Relaxed structures from a DFT study of N on S's site in free-standing monolayer WS2 (2H) under 4% biaxial tension

They can include metastable forms and reference structures, such as a clean host or a free molecule. Learned potentials proposed many of the starting structures, and made any amorphous part.

A slab (NS71W36, net moment 1 μB), relaxed in rev-vdW-DF2:
108
Lattice="19.801 0 0 -9.9005 17.1482 0 0 0 19" pbc="T T F"
S 0 1.905 7.846
S 3.29 1.909 8.063
S 6.598 1.904 8.083
S 9.9 1.906 8.087
S 13.203 1.904 8.082
S 16.511 1.909 8.062
S -1.648 4.753 8.062
S 1.649 4.753 8.063
S 4.949 4.763 8.08
S 8.25 4.763 8.089
S 11.551 4.763 8.088
S 14.852 4.763 8.078
S -3.298 7.62 8.083
S 0 7.626 8.072
S 3.298 7.62 8.083
S 6.599 7.621 8.089
S 9.901 7.621 8.091
S 13.202 7.622 8.088
S -4.95 10.479 8.087
S -1.65 10.481 8.084
S 1.65 10.481 8.084
S 4.951 10.479 8.087
S 8.25 10.48 8.088
S 11.551 10.48 8.089
S -6.6 13.34 8.083
S -3.299 13.337 8.084
S 0 13.337 8.084
S 3.299 13.337 8.083
S 6.601 13.34 8.082
S 9.901 13.339 8.079
S -8.259 16.202 8.063
S -4.946 16.193 8.072
S -1.649 16.195 8.084
S 1.648 16.195 8.083
S 4.946 16.193 8.071
S 8.259 16.202 8.062
W -1.546 2.798 9.55
W 3.293 0.004 9.593
W 6.595 -0.001 9.613
W 9.901 0 9.618
W 13.205 -0.001 9.612
W 16.508 0.004 9.591
W 0 0.12 9.55
W 1.546 2.798 9.551
W 4.936 2.856 9.604
W 8.247 2.856 9.619
W 11.554 2.856 9.618
W 14.866 2.856 9.602
W -3.291 5.704 9.603
W 0 5.708 9.592
W 3.291 5.705 9.604
W 6.594 5.712 9.618
W 9.901 5.714 9.622
W 13.207 5.712 9.617
W -4.946 8.572 9.619
W -1.647 8.57 9.612
W 1.647 8.57 9.612
W 4.946 8.572 9.619
W 8.249 8.575 9.622
W 11.552 8.575 9.622
W -6.6 11.436 9.619
W -3.3 11.432 9.618
W 0 11.432 9.617
W 3.3 11.432 9.618
W 6.6 11.436 9.618
W 9.901 11.439 9.618
W -8.256 14.304 9.603
W -4.952 14.295 9.613
W -1.65 14.29 9.617
W 1.65 14.29 9.617
W 4.952 14.295 9.612
W 8.256 14.304 9.603
N 0 1.905 10.526
S 3.237 1.908 11.112
S 6.584 1.903 11.144
S 13.217 1.903 11.143
S 16.564 1.907 11.111
S -1.62 4.708 11.112
S 1.62 4.708 11.112
S 4.934 4.754 11.141
S 14.867 4.754 11.14
S -3.29 7.608 11.143
S 0 7.607 11.139
S 3.29 7.609 11.144
S -1.649 10.476 11.148
S 1.649 10.476 11.148
S -3.302 13.34 11.149
S 0 13.337 11.15
S 3.303 13.34 11.148
S -6.607 13.352 11.144
S 6.607 13.353 11.143
S 9.9 13.356 11.14
S -8.284 16.249 11.112
S -4.963 16.203 11.14
S -1.653 16.196 11.148
S 1.654 16.196 11.148
S 4.963 16.203 11.138
S 8.283 16.249 11.111
S 9.901 1.904 11.151
S 8.246 4.76 11.152
S 11.556 4.76 11.152
S 6.595 7.619 11.152
S 9.901 7.621 11.154
S 13.206 7.619 11.152
S -4.949 10.48 11.151
S 4.949 10.48 11.151
S 8.25 10.485 11.152
S 11.551 10.485 11.152

A slab (NS71W36, charge -1), relaxed in rev-vdW-DF2:
108
Lattice="19.801 0 0 -9.9005 17.1482 0 0 0 19" pbc="T T F"
S 0 1.906 7.847
S 3.283 1.916 8.06
S 6.594 1.906 8.08
S 9.901 1.905 8.087
S 13.207 1.906 8.08
S 16.518 1.915 8.059
S -1.65 4.744 8.059
S 1.651 4.743 8.059
S 4.951 4.764 8.075
S 8.25 4.761 8.088
S 11.551 4.761 8.088
S 14.85 4.764 8.075
S -3.297 7.615 8.08
S 0 7.616 8.072
S 3.298 7.615 8.08
S 6.598 7.622 8.088
S 9.901 7.621 8.09
S 13.203 7.622 8.088
S -4.95 10.48 8.087
S -1.65 10.477 8.085
S 1.65 10.477 8.085
S 4.95 10.48 8.087
S 8.249 10.481 8.088
S 11.552 10.481 8.088
S -6.604 13.343 8.08
S -3.302 13.339 8.085
S 0 13.338 8.086
S 3.302 13.339 8.085
S 6.605 13.343 8.08
S 9.901 13.336 8.075
S -8.269 16.205 8.06
S -4.956 16.199 8.072
S -1.652 16.197 8.085
S 1.652 16.196 8.085
S 4.955 16.198 8.071
S 8.269 16.205 8.059
W -1.537 2.792 9.549
W 3.283 0.01 9.591
W 6.59 0.002 9.612
W 9.901 0 9.618
W 13.211 0.002 9.612
W 16.518 0.01 9.59
W 0 0.133 9.55
W 1.535 2.792 9.55
W 4.935 2.862 9.603
W 8.245 2.854 9.618
W 11.557 2.854 9.618
W 14.866 2.862 9.602
W 0 5.697 9.591
W 3.296 5.701 9.603
W 6.595 5.713 9.617
W 9.901 5.714 9.621
W 13.206 5.713 9.617
W 16.505 5.701 9.603
W -4.944 8.571 9.618
W -1.646 8.564 9.612
W 1.646 8.564 9.612
W 4.944 8.571 9.618
W 8.249 8.575 9.621
W 11.552 8.575 9.621
W -6.6 11.439 9.618
W -3.3 11.432 9.618
W 0 11.43 9.617
W 3.3 11.432 9.618
W 6.6 11.439 9.618
W 9.901 11.438 9.617
W -4.957 14.299 9.612
W -1.652 14.291 9.617
W 1.651 14.291 9.617
W 4.957 14.298 9.612
W 8.262 14.301 9.603
W 11.539 14.301 9.603
N -0.001 1.906 10.569
S 3.228 1.915 11.116
S 6.579 1.906 11.145
S 13.222 1.906 11.145
S 16.573 1.914 11.116
S -1.622 4.697 11.115
S 1.622 4.697 11.116
S 4.936 4.755 11.142
S 14.866 4.755 11.141
S -3.29 7.603 11.145
S 0 7.595 11.138
S 3.29 7.603 11.145
S -1.649 10.472 11.147
S 1.649 10.472 11.147
S -3.306 13.342 11.147
S 0 13.338 11.149
S 3.306 13.342 11.147
S -6.611 13.356 11.145
S 6.611 13.356 11.145
S 9.901 13.354 11.142
S -4.973 16.209 11.138
S -1.657 16.198 11.147
S 1.657 16.198 11.147
S 4.973 16.209 11.137
S -8.295 16.254 11.116
S 8.294 16.253 11.116
S 9.901 1.904 11.15
S 8.246 4.76 11.151
S 11.556 4.76 11.151
S 6.595 7.619 11.151
S 9.901 7.621 11.153
S 13.207 7.619 11.151
S -4.949 10.48 11.15
S 4.949 10.48 11.15
S 8.25 10.485 11.151
S 11.551 10.485 11.151
